Relaxed structures: TiRu2Ge

In TiRu2Ge, every Ti atom was replaced by Zr or Hf. Each began in the structure of TiRu2Ge, and the atoms and the lattice relaxed within its symmetry.

TiRu2Ge (Fm-3m), relaxed in LDA (Quantum ESPRESSO):
{"group": "Fm-3m", "cell": {"a": 5.969}, "sites": [["Ge", "4b", 0, 0, 0.5], ["Ru", "8c", 0.25, 0.25, 0.25], ["Ti", "4a", 0, 0, 0]]}

TiRu2Ge (Fm-3m), relaxed in TM (VASP):
{"group": "Fm-3m", "cell": {"a": 6.035}, "sites": [["Ge", "4b", 0, 0, 0.5], ["Ru", "8c", 0.25, 0.25, 0.25], ["Ti", "4a", 0, 0, 0]]}

TiRu2Ge (Fm-3m), relaxed in vdW-DF-C09 (SIESTA):
{"group": "Fm-3m", "cell": {"a": 6.039}, "sites": [["Ge", "4b", 0, 0, 0.5], ["Ru", "8c", 0.25, 0.25, 0.25], ["Ti", "4a", 0, 0, 0]]}

ZrRu2Ge (Fm-3m), relaxed in r2SCAN (VASP):
{"group": "Fm-3m", "cell": {"a": 6.248}, "sites": [["Ge", "4b", 0, 0, 0.5], ["Ru", "8c", 0.25, 0.25, 0.25], ["Zr", "4a", 0, 0, 0]]}

ZrRu2Ge (Fm-3m), relaxed in PBEsol (VASP):
{"group": "Fm-3m", "cell": {"a": 6.212}, "sites": [["Ge", "4b", 0, 0, 0.5], ["Ru", "8c", 0.25, 0.25, 0.25], ["Zr", "4a", 0, 0, 0]]}

ZrRu2Ge (Fm-3m), relaxed in LDA (Quantum ESPRESSO):
{"group": "Fm-3m", "cell": {"a": 6.168}, "sites": [["Ge", "4b", 0, 0, 0.5], ["Ru", "8c", 0.25, 0.25, 0.25], ["Zr", "4a", 0, 0, 0]]}

ZrRu2Ge (Fm-3m), relaxed in TM (VASP):
{"group": "Fm-3m", "cell": {"a": 6.232}, "sites": [["Ge", "4b", 0, 0, 0.5], ["Ru", "8c", 0.25, 0.25, 0.25], ["Zr", "4a", 0, 0, 0]]}

ZrRu2Ge (Fm-3m), relaxed in vdW-DF-C09 (SIESTA):
{"group": "Fm-3m", "cell": {"a": 6.239}, "sites": [["Ge", "4b", 0, 0, 0.5], ["Ru", "8c", 0.25, 0.25, 0.25], ["Zr", "4a", 0, 0, 0]]}

HfRu2Ge (Fm-3m), relaxed in LDA (Quantum ESPRESSO):
{"group": "Fm-3m", "cell": {"a": 6.14}, "sites": [["Ge", "4b", 0, 0, 0.5], ["Hf", "4a", 0, 0, 0], ["Ru", "8c", 0.25, 0.25, 0.25]]}

HfRu2Ge (Fm-3m), relaxed in TM (VASP):
{"group": "Fm-3m", "cell": {"a": 6.198}, "sites": [["Ge", "4b", 0, 0, 0.5], ["Hf", "4a", 0, 0, 0], ["Ru", "8c", 0.25, 0.25, 0.25]]}

HfRu2Ge (Fm-3m), relaxed in vdW-DF-C09 (SIESTA):
{"group": "Fm-3m", "cell": {"a": 6.215}, "sites": [["Ge", "4b", 0, 0, 0.5], ["Hf", "4a", 0, 0, 0], ["Ru", "8c", 0.25, 0.25, 0.25]]}

ZrRu2Ge (Fm-3m), held on the lattice of TiRu2Ge, relaxed in r2SCAN (VASP):
{"group": "Fm-3m", "cell": {"a": 6.046}, "sites": [["Ge", "4b", 0, 0, 0.5], ["Ru", "8c", 0.25, 0.25, 0.25], ["Zr", "4a", 0, 0, 0]]}

ZrRu2Ge (Fm-3m), held on the lattice of TiRu2Ge, relaxed in PBEsol (VASP):
{"group": "Fm-3m", "cell": {"a": 6.013}, "sites": [["Ge", "4b", 0, 0, 0.5], ["Ru", "8c", 0.25, 0.25, 0.25], ["Zr", "4a", 0, 0, 0]]}

ZrRu2Ge (Fm-3m), held on the lattice of TiRu2Ge, relaxed in LDA (Quantum ESPRESSO):
{"group": "Fm-3m", "cell": {"a": 5.969}, "sites": [["Ge", "4b", 0, 0, 0.5], ["Ru", "8c", 0.25, 0.25, 0.25], ["Zr", "4a", 0, 0, 0]]}

ZrRu2Ge (Fm-3m), held on the lattice of TiRu2Ge, relaxed in TM (VASP):
{"group": "Fm-3m", "cell": {"a": 6.036}, "sites": [["Ge", "4b", 0, 0, 0.5], ["Ru", "8c", 0.25, 0.25, 0.25], ["Zr", "4a", 0, 0, 0]]}

ZrRu2Ge (Fm-3m), held on the lattice of TiRu2Ge, relaxed in vdW-DF-C09 (SIESTA):
{"group": "Fm-3m", "cell": {"a": 6.039}, "sites": [["Ge", "4b", 0, 0, 0.5], ["Ru", "8c", 0.25, 0.25, 0.25], ["Zr", "4a", 0, 0, 0]]}
